Relaxed structures from a DFT study of the aqueous cleavage of the Si-N bond of Si(NH2)3-NHCH3 (a cluster model of SiCN) by H3PO4; 3 further explicit waters

They can include metastable forms and fragments. Learned potentials proposed many of the starting structures.

The reactants' complex (1 C, 19 H, 4 N, 7 O, 1 P and 1 Si atoms, singlet), relaxed in B3LYP-D4 in a continuum of water:
33
pbc="F F F"
C 2.086 -0.521 1.197
N 1.845 0.106 -0.134
Si 1.711 -1.065 -1.569
N 0.536 -2.216 -1.217
N 1.182 0.051 -2.77
N 3.201 -1.81 -1.848
O -0.494 1.531 0.005
P -1.711 1.003 -0.728
O -1.907 -0.542 -0.346
O -1.407 0.915 -2.29
O -2.989 1.768 -0.546
O -3.545 2.614 1.986
O -1.619 -1.015 2.242
O -1.025 1.604 2.702
H 2.182 0.266 1.955
H 1.236 -1.168 1.442
H 3.007 -1.117 1.164
H -0.474 0.592 -2.492
H 0.771 -3.172 -0.965
H -0.393 -1.937 -0.903
H 1.096 -0.334 -3.713
H 1.683 0.941 -2.835
H 3.524 -2.604 -1.298
H 3.975 -1.309 -2.278
H 0.96 0.682 -0.076
H -1.835 -0.736 0.64
H 2.594 0.786 -0.319
H -4.296 2.093 2.308
H -3.395 2.302 1.056
H -2.451 -1.253 2.679
H -1.413 -0.094 2.551
H -0.71 1.642 1.766
H -1.925 1.997 2.633

The products' complex (1 C, 19 H, 4 N, 7 O, 1 P and 1 Si atoms, singlet), relaxed in B3LYP-D4 in a continuum of water:
33
pbc="F F F"
C -3.061 -2.274 0.884
N -1.799 -1.823 0.258
Si 1.465 0.312 -0.795
N 0.604 0.811 -2.469
N 1.083 -1.329 -1.081
N 2.283 -0.166 0.911
O -0.481 -0.069 1.835
P -0.582 1.342 1.243
O -1.954 1.631 0.641
O 0.446 1.374 -0.016
O -0.09 2.423 2.197
O -2.193 0.307 -1.651
O 2.855 1.045 -1.362
O 2.586 2.378 2.413
H -2.83 -2.86 1.782
H -3.651 -1.392 1.161
H -3.628 -2.891 0.174
H -1.238 -1.195 0.912
H -0.412 0.631 -2.407
H 0.966 0.321 -3.292
H -1.205 -2.611 -0.018
H 1.342 -2.089 -0.46
H 2.633 0.671 1.409
H 3.04 -0.854 0.863
H 1.534 -0.542 1.511
H 0.622 -1.669 -1.92
H 2.921 3.105 1.867
H -3.04 0.49 -2.081
H -2.173 0.873 -0.821
H 3.635 1.042 -0.79
H -1.98 -1.249 -0.589
H 0.714 1.812 -2.652
H 1.59 2.442 2.344

An intermediate (1 C, 19 H, 4 N, 7 O, 1 P and 1 Si atoms, singlet), relaxed in B3LYP-D4 in a continuum of water:
33
pbc="F F F"
C -2.315 1.061 2.03
N -0.985 0.969 1.382
Si -0.763 0.266 -0.449
N -1.342 -1.3 0.05
N -0.403 -0.433 -2.239
N -1.688 1.542 -1.104
O 3.07 0.716 -1.462
P 2.368 0.035 -0.321
O 2.23 -1.512 -0.717
O 0.876 0.563 -0.232
O 2.981 0.173 1.049
O 0.811 -2.734 1.174
O 1.142 -0.541 2.885
O 1.442 1.474 -3.478
H -2.217 1.504 3.031
H -2.985 1.685 1.425
H -2.756 0.061 2.13
H -0.567 1.905 1.371
H -0.002 -2.321 0.776
H -1.689 -1.931 -0.671
H -1.248 -0.67 -2.767
H 0.17 -1.282 -2.199
H -2.124 2.277 -0.556
H -1.864 1.659 -2.097
H 0.139 0.248 -2.803
H -1.973 -1.356 0.847
H 1.836 1.176 -4.311
H 0.986 -2.147 1.942
H -0.349 0.424 1.989
H 1.786 -2.058 0.001
H 1.887 -0.229 2.303
H 2.095 1.214 -2.775
H 1.451 -0.439 3.797

An intermediate (1 C, 19 H, 4 N, 7 O, 1 P and 1 Si atoms, singlet), relaxed in B3LYP-D4 in a continuum of water:
33
pbc="F F F"
C 1.34 -1.812 -2.234
N 0.746 -0.609 -1.611
Si -0.159 -0.722 0.161
N -0.815 -0.663 2
N 1.668 -0.566 0.924
N -1.836 -0.784 -0.523
O -0.121 2.049 2.362
P -0.171 2.361 0.884
O 0.897 3.284 0.351
O -0.168 1.031 0.054
O -1.587 3.033 0.519
O 2.699 1.606 -0.829
O 0.067 -2.431 0.307
O -3.384 1.063 0.758
H 2.114 -2.222 -1.574
H 1.789 -1.554 -3.203
H 0.564 -2.572 -2.386
H 0.058 -0.217 -2.26
H -1.818 -0.86 2.031
H -0.365 -1.356 2.603
H 2.224 0.148 0.429
H 2.175 -1.453 0.863
H -2.242 -1.715 -0.619
H -2.868 0.322 0.289
H -1.942 -0.327 -1.429
H 1.684 -0.294 1.911
H -4.201 1.17 0.25
H 2.115 2.3 -0.424
H 3.59 1.983 -0.845
H -0.517 -2.964 -0.247
H 1.466 0.123 -1.548
H -0.668 0.276 2.417
H -2.335 2.372 0.619

An intermediate (1 C, 19 H, 4 N, 7 O, 1 P and 1 Si atoms, singlet), relaxed in B3LYP-D4 in a continuum of water:
33
pbc="F F F"
C 0.89 1.289 2.385
N 0.893 0.459 1.147
Si -0.549 0.715 -0.009
N 0.48 2.133 -0.878
N -1.765 1.828 0.373
N -1.529 -0.696 0.864
O 0.015 -2.575 -0.559
P -0.002 -1.727 -1.833
O -1.144 -2.096 -2.765
O -0.348 -0.193 -1.357
O 1.363 -1.612 -2.495
O 2.724 0.325 -1.199
O -3.412 -1.444 -1.359
O 1.474 -2.294 1.608
H -0.011 1.061 2.968
H 0.892 2.353 2.118
H 1.783 1.055 2.978
H 1.765 0.623 0.616
H 0.692 2.945 -0.289
H 1.379 1.75 -1.216
H -2.616 1.586 0.873
H 1.019 -2.476 0.735
H -1.027 -1.59 0.725
H -1.727 -0.567 1.86
H -2.425 -0.832 0.367
H -1.743 2.811 0.117
H 2.423 -2.366 1.426
H 3.646 0.37 -1.488
H 2.304 -0.418 -1.718
H -3.799 -0.673 -1.798
H -2.627 -1.686 -1.919
H -0.017 2.489 -1.701
H 0.997 -0.545 1.422

An intermediate (1 C, 19 H, 4 N, 7 O, 1 P and 1 Si atoms, singlet), relaxed in B3LYP-D4 in a continuum of water:
33
pbc="F F F"
C 2.654 0.929 -0.887
N 1.539 0.008 -0.58
Si -0.077 0.643 0.336
N -0.779 1.197 -1.385
N 0.442 2.294 0.696
N 0.606 0.019 2.041
O -2.528 -2.25 -0.994
P -1.012 -2.028 -0.997
O -0.229 -3.271 -0.575
O -0.739 -0.928 0.145
O -0.5 -1.418 -2.306
O -3.749 -0.338 0.309
O -1.75 1.02 1.159
O 1.741 -2.491 1.036
H 3.063 1.336 0.046
H 2.289 1.758 -1.507
H 3.445 0.392 -1.429
H 1.206 -0.43 -1.453
H -1.733 1.562 -1.324
H -0.801 0.36 -2.006
H 0.561 2.948 -0.074
H 1.901 -0.797 -0.045
H 1.007 -0.927 1.947
H -0.157 -0.052 2.721
H 1.323 0.611 2.47
H 1.202 2.443 1.354
H 1.032 -2.87 0.436
H -3.315 -1.082 -0.226
H -4.302 0.151 -0.32
H -2.586 0.517 0.829
H -1.935 1.965 1.279
H -0.221 1.916 -1.855
H 2.401 -3.187 1.157

An intermediate (1 C, 19 H, 4 N, 7 O, 1 P and 1 Si atoms, singlet), relaxed in B3LYP-D4 in a continuum of water:
33
pbc="F F F"
C -0.307 -0.773 -3
N 0.277 -0.742 -1.638
Si -0.5 0.421 -0.253
N -1.668 -1.065 0.213
N -1.788 1.143 -1.195
N 0.728 1.811 -0.847
O -0.023 -0.416 3.211
P 0.42 0.533 2.128
O 0.847 -0.257 0.789
O -0.804 1.206 1.344
O 1.447 1.557 2.54
O -0.492 -2.937 2.252
O 1.138 3.904 1.225
O 1.882 -2.767 0.705
H -0.258 0.231 -3.437
H -1.357 -1.082 -2.937
H 0.252 -1.48 -3.627
H 1.616 -1.816 0.747
H -2.071 -1.537 -0.603
H -2.463 -0.718 0.759
H -2.749 0.928 -0.942
H 1.274 -0.517 -1.718
H 0.35 4.335 1.586
H 0.546 2.125 -1.805
H 1.707 1.511 -0.816
H -1.73 2.136 -1.409
H 0.29 -1.7 -1.27
H 0.347 -3.09 1.768
H -0.339 -2.065 2.693
H 0.683 2.647 -0.239
H 1.259 3.088 1.78
H -1.225 -1.795 0.799
H 2.715 -2.82 1.196
